Relaxed surfaces of Sr3GaSb3 (P21/c)

Miller indices refer to the conventional cell with roughly a = 11.7 Å, b = 14.5 Å, c = 13.5 Å, beta = 125.0°. A slab's termination, or an adsorbate's site, needn't be the most stable one. Unless it was free, the lattice is the bulk crystal's, which may come from another functional.

A (100) slab with O added as an adsorbate (8 Ga, 1 O, 24 Sb and 24 Sr atoms), relaxed in r2SCAN+rVV10 with the first 42 atoms held:
57
Lattice="13.4861 0 0 0 14.5054 0 0 0 27.6449" pbc="T T F"
Sb 8.884 3.388 6.805
Sr 5.534 3.57 6.783
Sr 12.277 3.683 6.783
Sb 2.141 3.864 6.805
Sr 1.658 1.01 8.483
Sr 8.401 6.242 8.483
Sb 4.915 1.31 8.979
Sb 11.658 5.942 8.979
Sr 8.184 1.134 9.245
Sb 11.727 1.401 9.225
Ga 3.414 3.567 9.157
Ga 10.157 3.685 9.157
Sb 4.984 5.852 9.225
Sr 1.441 6.119 9.245
Sb 8.082 8.253 11.007
Sb 1.339 13.505 11.007
Ga 0.02 1.307 11.311
Ga 6.763 5.946 11.311
Sr 11.477 8.2 11.31
Sr 4.733 13.558 11.31
Sb 1.805 3.451 11.416
Sb 8.548 3.802 11.416
Sr 4.727 8.465 11.531
Sb 1.355 8.595 11.47
Sb 8.098 13.163 11.47
Sr 11.47 13.293 11.531
Sr 5.216 3.197 11.8
Sr 11.959 4.056 11.8
Sr 8.282 10.449 13.345
Sr 1.539 11.309 13.345
Sr 8.771 1.212 13.614
Sr 2.028 6.04 13.614
Sb 12.143 1.342 13.675
Sb 5.4 5.911 13.675
Sb 11.693 10.704 13.729
Sb 4.95 11.054 13.729
Sr 2.021 0.948 13.835
Sr 8.764 6.305 13.835
Ga 13.478 8.559 13.834
Ga 6.735 13.199 13.834
Sb 5.416 1 14.137
Sb 12.159 6.253 14.137
Sr 12.081 13.391 15.805
Sr 5.306 8.383 15.883
Sb 1.8 8.633 15.872
Ga 10.039 10.848 15.978
Ga 3.305 10.918 15.996
Sb 8.505 13.127 15.962
Sb 8.603 8.557 16.18
Sb 1.807 13.161 16.176
Sr 5.049 13.475 16.654
Sr 11.898 8.334 16.765
Sb 4.557 10.607 18.34
Sr 7.812 10.755 18.345
Sr 1.101 10.808 18.383
Sb 11.185 11.363 18.385
O 12.496 9.802 18.481

A (100) slab with O added as an adsorbate (8 Ga, 1 O, 24 Sb and 24 Sr atoms), relaxed in r2SCAN+rVV10 with the first 42 atoms held:
57
Lattice="13.4861 0 0 0 14.5054 0 0 0 27.6449" pbc="T T F"
Sb 8.884 3.388 6.805
Sr 5.534 3.57 6.783
Sr 12.277 3.683 6.783
Sb 2.141 3.864 6.805
Sr 1.658 1.01 8.483
Sr 8.401 6.242 8.483
Sb 4.915 1.31 8.979
Sb 11.658 5.942 8.979
Sr 8.184 1.134 9.245
Sb 11.727 1.401 9.225
Ga 3.414 3.567 9.157
Ga 10.157 3.685 9.157
Sb 4.984 5.852 9.225
Sr 1.441 6.119 9.245
Sb 8.082 8.253 11.007
Sb 1.339 13.505 11.007
Ga 0.02 1.307 11.311
Ga 6.763 5.946 11.311
Sr 11.477 8.2 11.31
Sr 4.733 13.558 11.31
Sb 1.805 3.451 11.416
Sb 8.548 3.802 11.416
Sr 4.727 8.465 11.531
Sb 1.355 8.595 11.47
Sb 8.098 13.163 11.47
Sr 11.47 13.293 11.531
Sr 5.216 3.197 11.8
Sr 11.959 4.056 11.8
Sr 8.282 10.449 13.345
Sr 1.539 11.309 13.345
Sr 8.771 1.212 13.614
Sr 2.028 6.04 13.614
Sb 12.143 1.342 13.675
Sb 5.4 5.911 13.675
Sb 11.693 10.704 13.729
Sb 4.95 11.054 13.729
Sr 2.021 0.948 13.835
Sr 8.764 6.305 13.835
Ga 13.478 8.559 13.834
Ga 6.735 13.199 13.834
Sb 5.416 1 14.137
Sb 12.159 6.253 14.137
O 4.141 7.471 13.594
Sr 5.122 8.406 15.715
Sb 8.494 13.109 15.924
Sr 12.03 13.359 15.898
Sb 1.666 8.689 15.979
Ga 10.04 10.817 15.985
Ga 3.271 10.955 16.019
Sb 8.498 8.561 16.128
Sb 1.809 13.225 16.168
Sr 11.778 8.276 16.65
Sr 5.075 13.473 16.661
Sb 4.555 10.628 18.338
Sr 7.888 10.778 18.343
Sb 11.284 11.119 18.345
Sr 1.156 10.978 18.397

A (100) slab with O added as an adsorbate (8 Ga, 1 O, 24 Sb and 24 Sr atoms), relaxed in r2SCAN+rVV10 with the first 42 atoms held:
57
Lattice="13.4861 0 0 0 14.5054 0 0 0 27.6449" pbc="T T F"
Sb 8.884 3.388 6.805
Sr 5.534 3.57 6.783
Sr 12.277 3.683 6.783
Sb 2.141 3.864 6.805
Sr 1.658 1.01 8.483
Sr 8.401 6.242 8.483
Sb 4.915 1.31 8.979
Sb 11.658 5.942 8.979
Sr 8.184 1.134 9.245
Sb 11.727 1.401 9.225
Ga 3.414 3.567 9.157
Ga 10.157 3.685 9.157
Sb 4.984 5.852 9.225
Sr 1.441 6.119 9.245
Sb 8.082 8.253 11.007
Sb 1.339 13.505 11.007
Ga 0.02 1.307 11.311
Ga 6.763 5.946 11.311
Sr 11.477 8.2 11.31
Sr 4.733 13.558 11.31
Sb 1.805 3.451 11.416
Sb 8.548 3.802 11.416
Sr 4.727 8.465 11.531
Sb 1.355 8.595 11.47
Sb 8.098 13.163 11.47
Sr 11.47 13.293 11.531
Sr 5.216 3.197 11.8
Sr 11.959 4.056 11.8
Sr 8.282 10.449 13.345
Sr 1.539 11.309 13.345
Sr 8.771 1.212 13.614
Sr 2.028 6.04 13.614
Sb 12.143 1.342 13.675
Sb 5.4 5.911 13.675
Sb 11.693 10.704 13.729
Sb 4.95 11.054 13.729
Sr 2.021 0.948 13.835
Sr 8.764 6.305 13.835
Ga 13.478 8.559 13.834
Ga 6.735 13.199 13.834
Sb 5.416 1 14.137
Sb 12.159 6.253 14.137
O 13.461 0.84 15.058
Sr 5.372 8.361 15.918
Sb 1.798 8.604 15.913
Sb 8.559 13.121 15.905
Sr 12.266 13.45 15.932
Ga 3.407 10.866 16.005
Ga 10.146 10.872 15.987
Sb 8.635 8.582 16.145
Sb 1.988 13.097 16.153
Sr 11.867 8.277 16.673
Sr 5.163 13.45 16.676
Sb 11.422 11.134 18.336
Sb 4.698 10.566 18.354
Sr 8.035 10.808 18.367
Sr 1.299 10.9 18.367

A (100) slab with S added as an adsorbate (8 Ga, 1 S, 24 Sb and 24 Sr atoms), relaxed in r2SCAN+rVV10 with the first 42 atoms held:
57
Lattice="13.4861 0 0 0 14.5054 0 0 0 27.6449" pbc="T T F"
Sb 8.884 3.388 6.805
Sr 5.534 3.57 6.783
Sr 12.277 3.683 6.783
Sb 2.141 3.864 6.805
Sr 1.658 1.01 8.483
Sr 8.401 6.242 8.483
Sb 4.915 1.31 8.979
Sb 11.658 5.942 8.979
Sr 8.184 1.134 9.245
Sb 11.727 1.401 9.225
Ga 3.414 3.567 9.157
Ga 10.157 3.685 9.157
Sb 4.984 5.852 9.225
Sr 1.441 6.119 9.245
Sb 8.082 8.253 11.007
Sb 1.339 13.505 11.007
Ga 0.02 1.307 11.311
Ga 6.763 5.946 11.311
Sr 11.477 8.2 11.31
Sr 4.733 13.558 11.31
Sb 1.805 3.451 11.416
Sb 8.548 3.802 11.416
Sr 4.727 8.465 11.531
Sb 1.355 8.595 11.47
Sb 8.098 13.163 11.47
Sr 11.47 13.293 11.531
Sr 5.216 3.197 11.8
Sr 11.959 4.056 11.8
Sr 8.282 10.449 13.345
Sr 1.539 11.309 13.345
Sr 8.771 1.212 13.614
Sr 2.028 6.04 13.614
Sb 12.143 1.342 13.675
Sb 5.4 5.911 13.675
Sb 11.693 10.704 13.729
Sb 4.95 11.054 13.729
Sr 2.021 0.948 13.835
Sr 8.764 6.305 13.835
Ga 13.478 8.559 13.834
Ga 6.735 13.199 13.834
Sb 5.416 1 14.137
Sb 12.159 6.253 14.137
Sr 5.347 8.383 15.801
Sb 8.521 13.096 15.885
Sr 12.039 13.368 15.886
Sb 1.764 8.64 15.959
Ga 10.047 10.825 15.989
Ga 3.295 10.933 16.001
Sb 8.559 8.579 16.185
Sb 1.844 13.2 16.186
Sr 11.8 8.268 16.666
Sr 5.12 13.48 16.724
Sb 11.303 11.129 18.335
Sb 4.372 10.257 18.422
Sr 1.074 11 18.384
Sr 7.93 10.893 18.45
S 5.56 12.258 19.279

A (100) slab with S added as an adsorbate (8 Ga, 1 S, 24 Sb and 24 Sr atoms), relaxed in r2SCAN+rVV10 with the first 42 atoms held:
57
Lattice="13.4861 0 0 0 14.5054 0 0 0 27.6449" pbc="T T F"
Sb 8.884 3.388 6.805
Sr 5.534 3.57 6.783
Sr 12.277 3.683 6.783
Sb 2.141 3.864 6.805
Sr 1.658 1.01 8.483
Sr 8.401 6.242 8.483
Sb 4.915 1.31 8.979
Sb 11.658 5.942 8.979
Sr 8.184 1.134 9.245
Sb 11.727 1.401 9.225
Ga 3.414 3.567 9.157
Ga 10.157 3.685 9.157
Sb 4.984 5.852 9.225
Sr 1.441 6.119 9.245
Sb 8.082 8.253 11.007
Sb 1.339 13.505 11.007
Ga 0.02 1.307 11.311
Ga 6.763 5.946 11.311
Sr 11.477 8.2 11.31
Sr 4.733 13.558 11.31
Sb 1.805 3.451 11.416
Sb 8.548 3.802 11.416
Sr 4.727 8.465 11.531
Sb 1.355 8.595 11.47
Sb 8.098 13.163 11.47
Sr 11.47 13.293 11.531
Sr 5.216 3.197 11.8
Sr 11.959 4.056 11.8
Sr 8.282 10.449 13.345
Sr 1.539 11.309 13.345
Sr 8.771 1.212 13.614
Sr 2.028 6.04 13.614
Sb 12.143 1.342 13.675
Sb 5.4 5.911 13.675
Sb 11.693 10.704 13.729
Sb 4.95 11.054 13.729
Sr 2.021 0.948 13.835
Sr 8.764 6.305 13.835
Ga 13.478 8.559 13.834
Ga 6.735 13.199 13.834
Sb 5.416 1 14.137
Sb 12.159 6.253 14.137
S 13.412 1.685 15.692
Sr 5.348 8.371 15.913
Sb 1.788 8.607 15.912
Sb 8.544 13.119 15.907
Ga 3.363 10.886 15.988
Ga 10.135 10.855 15.983
Sb 8.614 8.58 16.15
Sb 1.908 13.124 16.137
Sr 12.159 13.477 16.054
Sr 11.853 8.253 16.675
Sr 5.111 13.464 16.665
Sb 4.66 10.598 18.339
Sb 11.394 11.108 18.348
Sr 8.003 10.82 18.357
Sr 1.272 10.902 18.359

A (100) slab with S added as an adsorbate (8 Ga, 1 S, 24 Sb and 24 Sr atoms), relaxed in r2SCAN+rVV10 with the first 42 atoms held:
57
Lattice="13.4861 0 0 0 14.5054 0 0 0 27.6449" pbc="T T F"
Sb 8.884 3.388 6.805
Sr 5.534 3.57 6.783
Sr 12.277 3.683 6.783
Sb 2.141 3.864 6.805
Sr 1.658 1.01 8.483
Sr 8.401 6.242 8.483
Sb 4.915 1.31 8.979
Sb 11.658 5.942 8.979
Sr 8.184 1.134 9.245
Sb 11.727 1.401 9.225
Ga 3.414 3.567 9.157
Ga 10.157 3.685 9.157
Sb 4.984 5.852 9.225
Sr 1.441 6.119 9.245
Sb 8.082 8.253 11.007
Sb 1.339 13.505 11.007
Ga 0.02 1.307 11.311
Ga 6.763 5.946 11.311
Sr 11.477 8.2 11.31
Sr 4.733 13.558 11.31
Sb 1.805 3.451 11.416
Sb 8.548 3.802 11.416
Sr 4.727 8.465 11.531
Sb 1.355 8.595 11.47
Sb 8.098 13.163 11.47
Sr 11.47 13.293 11.531
Sr 5.216 3.197 11.8
Sr 11.959 4.056 11.8
Sr 8.282 10.449 13.345
Sr 1.539 11.309 13.345
Sr 8.771 1.212 13.614
Sr 2.028 6.04 13.614
Sb 12.143 1.342 13.675
Sb 5.4 5.911 13.675
Sb 11.693 10.704 13.729
Sb 4.95 11.054 13.729
Sr 2.021 0.948 13.835
Sr 8.764 6.305 13.835
Ga 13.478 8.559 13.834
Ga 6.735 13.199 13.834
Sb 5.416 1 14.137
Sb 12.159 6.253 14.137
Sr 5.307 8.394 15.906
Sb 1.762 8.745 15.927
Sb 8.468 13.103 15.93
Sr 11.851 13.47 15.944
Ga 10.074 10.818 15.994
Ga 3.41 10.988 16.016
Sb 1.555 12.991 16.138
Sb 8.567 8.565 16.175
Sr 11.819 8.267 16.654
S 2.482 0.643 16.783
Sr 4.977 13.709 16.754
Sb 4.601 10.721 18.376
Sr 7.949 10.852 18.361
Sb 11.346 11.108 18.356
Sr 1.209 10.83 18.5

A (100) slab (8 Ga, 24 Sb and 24 Sr atoms), relaxed in r2SCAN+rVV10 with the first 42 atoms held:
56
Lattice="13.4861 0 0 0 14.5054 0 0 0 27.6449" pbc="T T F"
Sb 8.884 3.388 6.805
Sr 5.534 3.57 6.783
Sr 12.277 3.683 6.783
Sb 2.141 3.864 6.805
Sr 1.658 1.01 8.483
Sr 8.401 6.242 8.483
Sb 4.915 1.31 8.979
Sb 11.658 5.942 8.979
Sr 8.184 1.134 9.245
Sb 11.727 1.401 9.225
Ga 3.414 3.567 9.157
Ga 10.157 3.685 9.157
Sb 4.984 5.852 9.225
Sr 1.441 6.119 9.245
Sb 8.082 8.253 11.007
Sb 1.339 13.505 11.007
Ga 0.02 1.307 11.311
Ga 6.763 5.946 11.311
Sr 11.477 8.2 11.31
Sr 4.733 13.558 11.31
Sb 1.805 3.451 11.416
Sb 8.548 3.802 11.416
Sr 4.727 8.465 11.531
Sb 1.355 8.595 11.47
Sb 8.098 13.163 11.47
Sr 11.47 13.293 11.531
Sr 5.216 3.197 11.8
Sr 11.959 4.056 11.8
Sr 8.282 10.449 13.345
Sr 1.539 11.309 13.345
Sr 8.771 1.212 13.614
Sr 2.028 6.04 13.614
Sb 12.143 1.342 13.675
Sb 5.4 5.911 13.675
Sb 11.693 10.704 13.729
Sb 4.95 11.054 13.729
Sr 2.021 0.948 13.835
Sr 8.764 6.305 13.835
Ga 13.478 8.559 13.834
Ga 6.735 13.199 13.834
Sb 5.416 1 14.137
Sb 12.159 6.253 14.137
Sr 5.319 8.389 15.899
Sb 1.773 8.663 15.918
Sb 8.513 13.108 15.925
Sr 12.06 13.374 15.899
Ga 10.084 10.825 15.988
Ga 3.347 10.947 15.99
Sb 8.586 8.565 16.167
Sb 1.844 13.202 16.171
Sr 11.841 8.267 16.661
Sr 5.102 13.509 16.676
Sb 4.617 10.646 18.343
Sb 11.357 11.121 18.34
Sr 7.966 10.827 18.367
Sr 1.225 10.951 18.367

A (110) slab (16 Ga, 48 Sb and 48 Sr atoms), relaxed in r2SCAN+rVV10:
112
Lattice="13.4861 0 0 6.7312 17.4039 0 0 0 31.1805" pbc="T T F"
Sb 5.585 12.393 7.759
Sr 15.848 12.018 7.954
Sb 12.315 12.362 8.047
Sr 8.787 12.102 8.163
Sb 15.607 8.682 8.589
Sr 12.292 8.989 8.629
Sr 5.528 9.247 8.565
Sr 8.372 5.682 8.677
Sb 8.875 8.941 8.804
Sb 11.671 5.738 9.226
Sr 14.937 5.438 9.435
Ga 13.103 14.322 9.433
Sb 5.001 5.68 9.521
Sb 8.046 2.607 9.752
Sb 1.314 2.073 9.88
Sr 8.094 16.117 9.908
Sr 11.417 2.528 9.968
Sr 4.667 2.207 10.071
Sb 11.54 16.217 10.484
Ga 10.17 7.484 10.61
Ga 3.504 7.678 10.642
Sb 18.34 16.516 10.734
Sr 14.882 16.929 10.686
Sr 5.217 12.98 10.93
Sb 15.162 13.49 11.016
Ga 6.782 4.433 11.233
Sb 8.505 13.105 11.293
Sr 15.168 10.107 11.643
Sr 11.708 12.464 11.553
Sb 4.943 9.637 11.835
Ga 13.464 0.868 11.871
Sb 11.745 9.259 12.042
Sr 8.224 9.736 12.106
Sb 8.557 6.201 12.443
Ga 9.992 15.008 12.464
Sr 11.983 5.793 12.601
Ga 16.777 15.154 12.562
Sb 15.33 6.529 12.651
Sr 5.238 6.561 13.076
Sb 5.392 3.191 13.215
Sr 2.037 3.169 13.339
Sb 12.161 2.678 13.361
Sr 8.772 2.797 13.392
Sb 8.47 17.012 13.521
Ga 13.534 8.28 13.856
Sb 15.23 16.928 13.94
Sr 11.942 17.262 13.933
Sb 18.114 13.697 14.374
Sr 18.533 17.014 14.419
Sb 11.372 13.889 14.51
Sr 7.943 13.649 14.637
Sr 14.703 13.677 14.66
Sb 14.81 10.342 14.907
Sr 4.68 10.418 15.01
Sb 8.09 10.391 15.431
Sr 11.431 10.471 15.412
Sb 12.127 7.012 15.749
Sr 8.787 6.932 15.769
Sr 15.537 6.986 16.171
Sb 5.408 7.062 16.273
Sr 5.514 3.727 16.52
Sr 12.274 3.754 16.543
Sb 8.845 3.514 16.671
Sr 1.684 0.39 16.762
Sb 2.104 3.707 16.806
Sr 8.275 0.142 17.248
Sb 4.987 0.476 17.24
Ga 6.683 9.124 17.324
Sb 11.747 0.392 17.66
Sr 18.18 14.235 17.841
Sr 11.445 14.607 17.789
Sb 8.056 14.726 17.82
Sb 14.825 14.213 17.966
Sr 14.979 10.843 18.105
Sb 4.887 10.875 18.529
Ga 3.44 2.25 18.619
Sr 8.235 11.611 18.579
Ga 10.225 2.396 18.717
Sb 11.66 11.203 18.738
Sr 11.993 7.668 19.074
Sb 8.472 8.145 19.138
Sb 15.274 7.767 19.346
Ga 6.753 16.536 19.309
Sr 5.049 7.297 19.537
Sr 8.509 4.94 19.627
Sb 11.712 4.299 19.887
Ga 13.435 12.971 19.948
Sb 5.055 3.914 20.164
Sr 15 4.424 20.251
Sb 1.878 0.888 20.446
Sr 5.335 0.475 20.495
Ga 16.713 9.726 20.539
Ga 10.047 9.919 20.571
Sb 8.677 1.187 20.697
Sr 15.55 15.197 21.109
Sr 8.8 14.875 21.212
Sr 12.124 1.286 21.272
Sb 18.904 15.331 21.301
Sb 12.172 14.797 21.429
Ga 7.114 3.082 21.747
Sb 15.216 11.724 21.659
Sr 5.281 11.966 21.746
Sb 8.547 11.666 21.954
Sb 11.342 8.463 22.376
Sr 11.845 11.722 22.503
Sr 14.69 8.157 22.616
Sr 7.925 8.415 22.551
Sb 4.61 8.722 22.591
Sr 11.43 5.302 23.018
Sb 7.902 5.042 23.133
Sr 4.369 5.386 23.227
Sb 14.632 5.011 23.422

A (110) slab (16 Ga, 48 Sb and 48 Sr atoms), relaxed in r2SCAN+rVV10 with the first 56 atoms held:
112
Lattice="13.4861 0 0 6.7312 17.4039 0 0 0 31.6813" pbc="T T F"
Sr 15.159 10.124 11.926
Sb 4.962 9.656 12.027
Ga 13.446 0.876 12.132
Sb 11.748 9.336 12.277
Sr 8.246 9.76 12.377
Sb 8.58 6.243 12.663
Sr 11.984 5.801 12.797
Ga 10.005 15.008 12.765
Ga 16.748 15.125 12.843
Sb 15.323 6.541 12.861
Sr 5.241 6.59 13.32
Sb 5.386 3.205 13.451
Sb 12.146 2.681 13.564
Sr 8.784 2.783 13.628
Sr 2.049 3.177 13.55
Sb 8.457 17.025 13.804
Ga 13.514 8.284 14.083
Sb 15.243 16.919 14.196
Sr 11.959 17.283 14.156
Sb 18.123 13.692 14.65
Sr 18.532 17.009 14.667
Sb 11.379 13.901 14.788
Sr 7.954 13.661 14.935
Sr 14.697 13.65 14.928
Sb 14.814 10.306 15.189
Sr 4.69 10.404 15.258
Sb 8.088 10.405 15.715
Sr 11.425 10.486 15.651
Sr 8.792 6.918 16.031
Sb 12.129 6.999 15.966
Sr 15.527 6.999 16.423
Sb 5.403 7.098 16.493
Sr 12.264 3.743 16.746
Sr 5.521 3.754 16.753
Sb 8.838 3.503 16.893
Sr 1.685 0.395 17.014
Sb 2.095 3.712 17.031
Sr 8.258 0.121 17.525
Sb 4.974 0.485 17.485
Ga 6.703 9.119 17.598
Sb 11.76 0.379 17.877
Sr 18.168 14.227 18.131
Sr 11.433 14.621 18.053
Sb 8.071 14.723 18.117
Sb 14.831 14.199 18.231
Sr 14.977 10.814 18.361
Ga 3.469 2.279 18.839
Sb 4.894 10.863 18.821
Ga 10.212 2.396 18.916
Sr 8.233 11.603 18.884
Sb 11.637 11.161 19.018
Sr 11.971 7.644 19.304
Sb 8.469 8.068 19.405
Ga 6.771 16.528 19.549
Sb 15.255 7.748 19.655
Sr 5.058 7.279 19.756
Sb 14.572 15.834 7.494
Sb 12.116 12.2 8.321
Sr 15.244 12.694 8.26
Sr 9.065 12.002 8.58
Ga 12.665 14.757 8.707
Sb 15.67 8.825 8.788
Sr 8.404 5.565 8.947
Sr 5.52 8.75 8.927
Sb 8.792 8.873 8.933
Sr 12.315 9 8.863
Sb 11.664 5.761 9.441
Sr 14.936 5.448 9.611
Sb 4.967 5.626 9.81
Sb 1.305 2.134 10.144
Sb 8.031 2.552 10.051
Sr 11.394 2.473 10.177
Sr 4.693 2.119 10.283
Sr 8.21 16.23 10.336
Sr 14.889 16.682 10.664
Ga 10.167 7.528 10.836
Sb 11.499 16.157 10.765
Ga 3.405 7.678 10.913
Sb 18.389 16.446 10.985
Ga 6.807 4.405 11.506
Sb 8.484 13.07 11.541
Sb 15.303 13.362 11.451
Sr 11.971 12.762 11.606
Sr 5.177 12.973 11.551
Sb 11.733 4.333 20.14
Sr 15.04 4.431 20.13
Sr 8.246 4.642 20.075
Sb 4.915 4.042 20.23
Ga 13.41 12.998 20.176
Sb 1.828 0.958 20.696
Ga 16.813 9.726 20.768
Ga 10.05 9.876 20.846
Sb 8.718 1.247 20.916
Sr 5.329 0.722 21.018
Sr 12.007 1.174 21.345
Sr 15.524 15.285 21.398
Sr 8.823 14.931 21.504
Sb 18.912 15.27 21.538
Sb 12.187 14.852 21.63
Sb 15.25 11.778 21.872
Sr 5.281 11.956 22.071
Sb 8.553 11.642 22.24
Sb 11.425 8.531 22.748
Sr 11.814 11.839 22.734
Sr 7.902 8.404 22.818
Sr 14.697 8.654 22.754
Sb 4.547 8.579 22.893
Ga 7.553 2.646 22.974
Sr 11.153 5.402 23.101
Sr 4.974 4.71 23.422
Sb 8.101 5.204 23.36
Sb 5.645 1.57 24.188

A (100) slab (16 Ga, 48 Sb and 48 Sr atoms), relaxed in r2SCAN+rVV10:
112
Lattice="13.4861 0 0 0 14.5054 0 0 0 37.2621" pbc="T T F"
Sb 8.875 3.387 8.02
Sr 5.529 3.561 8.007
Sr 12.272 3.691 8.007
Sb 2.132 3.866 8.02
Sr 1.643 0.991 9.709
Sr 8.386 6.262 9.709
Sb 4.904 1.276 10.179
Sb 11.647 5.977 10.179
Ga 3.397 3.553 10.354
Ga 10.14 3.7 10.354
Sr 8.189 1.125 10.498
Sb 11.731 1.413 10.48
Sb 4.988 5.84 10.48
Sr 1.446 6.128 10.498
Sb 8.063 8.264 12.267
Sb 1.32 13.494 12.267
Sr 11.445 8.226 12.546
Sr 4.702 13.532 12.546
Ga 0.079 1.31 12.559
Sb 1.823 3.45 12.623
Sb 8.566 3.802 12.623
Ga 6.822 5.943 12.559
Sb 1.366 8.609 12.728
Sb 8.109 13.149 12.728
Sr 4.715 8.437 12.845
Sr 11.458 13.321 12.845
Sr 5.233 3.198 12.926
Sr 11.976 4.055 12.926
Sr 8.254 10.401 14.646
Sr 1.511 11.357 14.646
Sb 12.159 1.36 14.899
Sb 5.416 5.893 14.899
Sr 8.802 1.409 15.018
Sr 2.059 5.844 15.018
Ga 0.04 8.55 15.038
Ga 6.783 13.208 15.038
Sb 11.667 10.694 15.072
Sb 4.924 11.064 15.072
Sb 5.414 0.983 15.272
Sr 2.04 1.1 15.255
Sr 8.783 6.152 15.255
Sb 12.157 6.269 15.272
Sb 1.746 8.682 17.146
Sb 8.489 13.076 17.146
Sr 5.243 8.278 17.316
Ga 10.024 10.817 17.338
Ga 3.281 10.941 17.338
Sr 11.986 13.48 17.316
Sr 5.53 3.619 17.352
Sr 12.273 3.634 17.352
Sb 8.522 8.583 17.487
Sb 1.779 13.175 17.487
Sb 2.112 3.491 17.608
Sb 8.855 3.761 17.608
Sr 11.814 8.244 17.849
Sr 5.071 13.514 17.849
Sr 8.439 0.992 19.413
Sr 1.696 6.261 19.413
Sb 4.655 10.744 19.654
Sb 11.398 11.014 19.654
Sb 11.731 1.33 19.775
Sb 4.988 5.923 19.775
Sr 1.524 1.025 19.946
Ga 10.228 3.564 19.924
Ga 3.485 3.688 19.924
Sr 8.267 6.228 19.946
Sr 1.237 10.872 19.91
Sr 7.98 10.886 19.91
Sb 5.021 1.429 20.116
Sb 11.764 5.823 20.116
Sb 1.352 8.236 21.991
Sr 4.727 8.353 22.007
Sr 11.47 13.405 22.007
Sb 8.096 13.522 21.991
Ga 6.727 1.297 22.224
Sb 8.585 3.441 22.19
Sb 1.842 3.812 22.19
Ga 13.47 5.956 22.224
Sr 11.451 8.661 22.244
Sr 4.708 13.097 22.244
Sb 8.094 8.613 22.363
Sb 1.351 13.145 22.363
Sr 11.998 3.148 22.616
Sr 5.255 4.105 22.616
Sr 1.534 10.45 24.336
Sr 8.277 11.308 24.336
Sr 2.052 1.184 24.418
Sr 8.795 6.069 24.418
Sb 5.401 1.356 24.534
Sb 12.144 5.897 24.534
Sb 4.944 10.703 24.639
Sb 11.687 11.055 24.639
Sr 8.808 0.973 24.716
Sr 2.065 6.279 24.716
Ga 6.688 8.563 24.703
Ga 13.431 13.195 24.703
Sb 12.19 1.012 24.995
Sb 5.447 6.241 24.995
Sr 12.064 8.377 26.764
Sb 8.522 8.665 26.782
Sb 1.779 13.093 26.782
Sr 5.321 13.381 26.764
Ga 3.37 10.805 26.908
Ga 10.113 10.953 26.908
Sb 1.863 8.529 27.083
Sb 8.606 13.229 27.083
Sr 5.124 8.244 27.554
Sr 11.867 13.514 27.554
Sb 11.378 10.639 29.242
Sb 4.635 11.119 29.242
Sr 1.238 10.814 29.255
Sr 7.981 10.944 29.255
